Relaxed structures: V3Si on BeTe(110)

The contact is strained to fit the semiconductor's face, in one or more orientations, and the learned potential PET-MAD chose the terminations. DFT then relaxed each cell, with the semiconductor's middle held.

A periodic cell with two interfaces (Be44Si18Te52V70), relaxed in r2SCAN:
184
Lattice="8.0047 0 0 0 11.3204 0 -2.3649 2.6638 39.1001" pbc="T T T"
Be 2.001 2.83 0
Be 6.003 2.83 0
Te 0 4.245 0
Te 4.002 4.245 0
Be 2.001 8.49 0
Be 6.003 8.49 0
Te 0 9.905 0
Te 4.002 9.905 0
Te 2.001 1.415 2.001
Te 6.003 1.415 2.001
Be 0 5.66 2.001
Be 4.002 5.66 2.001
Te 2.001 7.075 2.001
Te 6.003 7.075 2.001
Be 0 11.32 2.001
Be 4.002 11.32 2.001
Be 2.001 2.83 4.002
Be 6.004 2.83 4.002
Te 0 4.245 4.002
Te 4.002 4.245 4.002
Be 2.001 8.49 4.002
Be 6.004 8.49 4.002
Te 0 9.905 4.002
Te 4.002 9.905 4.002
Te 2.001 1.415 6.003
Te 6.003 1.415 6.003
Be 0 5.66 6.003
Be 4.002 5.66 6.003
Te 2.001 7.075 6.003
Te 6.003 7.075 6.003
Be 0 11.32 6.003
Be 4.002 11.32 6.003
Te 0.032 4.268 7.94
Te 3.952 9.816 7.944
Be 2.068 2.876 8.012
Be 6.034 2.873 7.99
Te 4.042 4.307 8.047
Be 1.947 8.433 8.047
Te -0.004 9.875 7.987
Be 5.978 8.46 8.058
Be 3.983 11.378 9.724
Be 0.104 11.471 9.805
Te 5.993 1.333 9.903
Be -0.11 5.74 9.882
Te 2.105 1.53 10.046
Be 3.992 5.753 10.036
Te 1.924 7.053 10.227
Te 5.973 7.206 10.172
Te -0.6 3.953 11.44
Te 0.315 10.255 11.927
Te 4.312 10.264 11.948
Te 3.845 4.453 12.351
V 3.426 1.494 12.804
V 1.039 5.339 12.907
V 1.416 7.976 12.891
V 6.275 8.541 12.864
V 6.447 12.195 12.853
V 1.038 1 13.821
V -0.163 2.885 13.808
V 6.397 4.794 13.796
V 4.952 6.63 13.847
V 2.341 10.438 13.824
V 3.776 8.507 13.911
V 5.06 2.371 14.36
V 2.428 3.394 14.494
V 2.383 6.203 14.496
V -0.251 7.158 14.463
V -0.345 9.926 14.519
V 5.092 10.953 14.46
Si 0.423 4.798 15.384
Si 1.699 8.545 15.404
Si 5.743 8.531 15.421
Si 3.086 12.339 15.351
Si 7.058 12.322 15.383
Si 4.446 4.785 15.548
V 1.075 2.418 16.186
V 6.414 3.356 16.191
V 6.432 6.18 16.213
V 3.738 9.973 16.175
V 1.064 10.905 16.174
V 3.719 7.141 16.251
V 3.726 2.875 17.026
V 2.383 4.751 17.043
V 1.063 6.656 17.036
V -0.28 8.551 17.02
V 6.402 10.442 17.004
V 5.05 12.328 16.99
V -0.3 1.472 17.861
V -0.287 4.294 17.856
V 5.079 5.269 17.924
V 5.071 8.078 17.895
V 2.4 9.023 17.882
V 2.393 11.852 17.872
Si 1.707 2.873 18.702
Si 5.722 2.887 18.7
Si -0.927 6.664 18.722
Si 3.057 6.653 18.721
Si 0.399 10.436 18.679
Si 4.401 10.445 18.694
V 3.728 1.47 19.52
V 3.702 4.282 19.513
V 1.052 5.232 19.526
V 1.065 8.075 19.521
V 6.398 9.03 19.534
V 6.412 11.842 19.524
V -0.286 2.889 20.378
V 6.396 4.772 20.397
V 5.068 6.664 20.396
V 3.73 8.544 20.389
V 2.4 10.439 20.361
V 1.063 12.314 20.37
V 5.03 2.398 21.214
V 2.382 3.333 21.211
V 2.386 6.183 21.208
V -0.284 7.123 21.239
V -0.28 9.953 21.166
V 5.047 10.92 21.212
Si 0.377 4.778 22.003
Si 4.368 4.752 21.958
Si 1.736 8.545 21.992
Si 5.735 8.54 22.006
Si -0.942 12.332 22
Si 3.046 12.306 22.022
V 1.019 2.411 22.904
V 6.44 3.38 22.886
V 3.764 7.182 22.877
V 3.69 9.907 22.911
V 1.086 10.922 22.898
V 6.308 6.119 22.976
V 3.731 2.87 23.613
V 2.367 4.784 23.617
V 1.093 6.659 23.595
V -0.269 8.574 23.582
V 6.399 10.434 23.613
V 5.065 12.328 23.622
V -0.125 4.406 24.463
V 5.206 8.203 24.474
V 2.201 8.971 24.513
V 2.419 11.867 24.491
V -0.384 12.647 24.496
Be 0.396 10.461 25.033
Te 5.721 2.951 25.521
Te 3.133 6.64 25.509
Te 1.732 2.856 25.598
Te -0.895 6.718 25.562
Te 4.375 10.456 25.598
Te -0.368 9.963 28.757
Te 3.659 4.2 28.95
Te -0.343 4.205 29.022
Be 1.669 3.079 29.573
Be 5.649 3.074 29.563
Be -0.353 8.034 29.928
Be -0.352 10.968 30.913
Be 3.651 5.492 30.997
Be -0.351 5.473 31.143
Te 1.605 6.973 31.061
Te 5.695 6.97 31.062
Te 1.604 12.548 31.066
Te 5.698 12.551 31.069
Be 3.65 11.488 31.502
Be 1.637 2.664 33.097
Be 5.64 2.664 33.097
Te -0.364 4.079 33.097
Te 3.639 4.079 33.097
Be 1.637 8.324 33.097
Be 5.64 8.324 33.097
Te -0.364 9.739 33.097
Te 3.639 9.739 33.097
Be -0.364 5.494 35.098
Be 3.639 5.494 35.098
Te 1.637 6.909 35.098
Te 5.64 6.909 35.098
Be -0.364 11.154 35.098
Be 3.639 11.154 35.098
Te 1.637 12.569 35.098
Te 5.64 12.569 35.098
Be 1.637 2.664 37.099
Be 5.64 2.664 37.099
Te -0.364 4.079 37.099
Te 3.639 4.079 37.099
Be 1.637 8.324 37.099
Be 5.64 8.324 37.099
Te -0.364 9.739 37.099
Te 3.639 9.739 37.099
